Relaxed surfaces of P3Zr6S6In2 (P63/m)

Miller indices refer to the conventional cell with roughly a = 6.4 Å, c = 21.0 Å. A slab's termination, or an adsorbate's site, needn't be the most stable one. Unless it was free, the lattice is the bulk crystal's, which may come from another functional.

A (0001) slab (4 In, 6 P, 12 S and 12 Zr atoms), relaxed in RPBE with the first 18 atoms held:
34
Lattice="6.4762 0 0 -3.2381 5.6085 0 0 0 36.6012" pbc="T T F"
In 3.238 1.87 6.679
S 2.155 0.016 8.626
S 5.385 1.858 8.626
S 2.174 3.734 8.626
Zr 4.279 0.004 10.163
Zr 1.102 1.901 10.163
Zr 4.334 3.704 10.163
P 0 3.739 11.649
P 0 0 11.65
P 3.238 1.87 11.651
Zr -1.096 1.905 13.138
Zr 2.136 3.707 13.138
Zr -1.041 5.605 13.138
S 1.061 1.86 14.675
S -2.157 3.76 14.675
S 1.097 5.597 14.675
In 0 0 17.051
In 0 3.739 17.051
S 1.05 1.87 19.439
S -2.144 3.765 19.439
S 1.094 5.583 19.439
Zr 2.19 0.049 20.976
Zr 5.339 1.872 20.976
Zr 2.185 3.687 20.976
P 0 0 22.466
P 3.238 1.87 22.465
P 0 3.739 22.464
Zr 4.286 0.051 23.957
Zr 1.139 1.872 23.957
Zr 4.289 3.686 23.957
S -1.053 1.855 25.492
S 2.158 3.769 25.492
S -1.105 5.593 25.492
In 0 0 27.452

A (0001) slab with H added as an adsorbate (1 H, 4 In, 6 P, 12 S and 12 Zr atoms), relaxed in RPBE with the first 18 atoms held:
35
Lattice="6.4762 0 0 -3.2381 5.6085 0 0 0 36.6012" pbc="T T F"
In 3.238 1.87 6.679
S 2.155 0.016 8.626
S 5.385 1.858 8.626
S 2.174 3.734 8.626
Zr 4.279 0.004 10.163
Zr 1.102 1.901 10.163
Zr 4.334 3.704 10.163
P 0 3.739 11.649
P 0 0 11.65
P 3.238 1.87 11.651
Zr -1.096 1.905 13.138
Zr 2.136 3.707 13.138
Zr -1.041 5.605 13.138
S 1.061 1.86 14.675
S -2.157 3.76 14.675
S 1.097 5.597 14.675
In 0 0 17.051
In 0 3.739 17.051
S 1.044 1.856 19.426
S -2.146 3.772 19.434
S 1.096 5.561 19.429
Zr 2.219 0.073 20.969
Zr 5.3 1.871 20.957
Zr 2.187 3.637 20.972
P 3.257 1.861 22.433
P 6.458 0.012 22.454
P -0.016 3.711 22.453
Zr 4.195 0.014 23.905
Zr 1.236 1.877 23.91
Zr 4.224 3.712 23.883
S -1.049 1.831 25.428
S 2.128 3.768 25.496
S -1.125 5.602 25.496
H -0.832 1.63 26.763
In 4.038 4.147 27.502

A (0001) slab with H added as an adsorbate (1 H, 4 In, 6 P, 12 S and 12 Zr atoms), relaxed in RPBE with the first 18 atoms held:
35
Lattice="6.4762 0 0 -3.2381 5.6085 0 0 0 36.6012" pbc="T T F"
In 3.238 1.87 6.679
S 2.155 0.016 8.626
S 5.385 1.858 8.626
S 2.174 3.734 8.626
Zr 4.279 0.004 10.163
Zr 1.102 1.901 10.163
Zr 4.334 3.704 10.163
P 0 3.739 11.649
P 0 0 11.65
P 3.238 1.87 11.651
Zr -1.096 1.905 13.138
Zr 2.136 3.707 13.138
Zr -1.041 5.605 13.138
S 1.061 1.86 14.675
S -2.157 3.76 14.675
S 1.097 5.597 14.675
In 0 0 17.051
In 0 3.739 17.051
S 1.022 1.864 19.421
S 4.291 3.756 19.441
S 1.055 5.601 19.439
Zr 2.156 0.01 20.967
Zr 5.354 1.893 20.966
Zr 2.127 3.725 20.955
P 0.014 0.084 22.494
P 3.101 1.876 22.502
P 0.021 3.656 22.502
Zr 4.263 0.011 23.898
Zr 4.286 3.722 23.899
Zr 1.085 1.937 24.472
S 5.198 1.844 25.489
S 2.25 3.959 25.482
S -1.05 5.449 25.486
H 1.138 2.027 26.387
In 0.333 0.622 27.653

A (0001) slab with H added as an adsorbate (1 H, 4 In, 6 P, 12 S and 12 Zr atoms), relaxed in RPBE with the first 18 atoms held:
35
Lattice="6.4762 0 0 -3.2381 5.6085 0 0 0 36.6012" pbc="T T F"
In 0 0 6.667
S 2.131 0 8.629
S -1.065 1.846 8.629
S 2.172 3.763 8.629
Zr 4.279 0.004 10.163
Zr 1.102 1.901 10.163
Zr 4.334 3.704 10.163
P 0 3.739 11.649
P 0 0 11.65
P 3.238 1.87 11.651
Zr -1.096 1.905 13.138
Zr 2.136 3.707 13.138
Zr -1.041 5.605 13.138
S 1.061 1.86 14.675
S -2.157 3.76 14.675
S 1.097 5.597 14.675
In 0 0 17.051
In 0 3.739 17.051
S 1.046 1.85 19.427
S -2.122 3.76 19.427
S 1.106 5.565 19.427
Zr 2.215 0.066 20.971
Zr 5.314 1.854 20.971
Zr 2.217 3.643 20.953
P 3.234 1.879 22.424
P 0.037 3.715 22.453
P 3.244 5.566 22.453
Zr 4.246 0.128 23.891
Zr 1.164 1.77 23.895
Zr 4.363 3.618 23.895
S 2.162 3.737 25.41
S -1.047 1.845 25.499
S -1.07 5.57 25.499
H 2.135 3.785 26.782
In 3.95 0.64 27.535

A (0001) slab (4 In, 6 P, 12 S and 12 Zr atoms), relaxed in RPBE with the first 18 atoms held:
34
Lattice="6.4762 0 0 -3.2381 5.6085 0 0 0 36.6012" pbc="T T F"
In 3.238 1.87 6.679
S 2.155 0.016 8.626
S 5.385 1.858 8.626
S 2.174 3.734 8.626
Zr 4.279 0.004 10.163
Zr 1.102 1.901 10.163
Zr 4.334 3.704 10.163
P 0 3.739 11.649
P 0 0 11.65
P 3.238 1.87 11.651
Zr -1.096 1.905 13.138
Zr 2.136 3.707 13.138
Zr -1.041 5.605 13.138
S 1.061 1.86 14.675
S -2.157 3.76 14.675
S 1.097 5.597 14.675
In 0 0 17.051
In 0 3.739 17.051
S 1.051 1.861 19.424
S -2.135 3.76 19.422
S 1.104 5.571 19.424
Zr 2.201 0.05 20.955
Zr 5.334 1.862 20.96
Zr 2.2 3.669 20.958
P 0.004 0.003 22.448
P 3.238 1.849 22.444
P 0.02 3.734 22.448
Zr 4.288 3.664 23.901
Zr 4.292 0.064 23.963
Zr 1.165 1.87 23.963
S -1.057 1.88 25.474
S 2.177 3.753 25.474
S -1.089 5.572 25.466
In -2.145 3.745 27.468
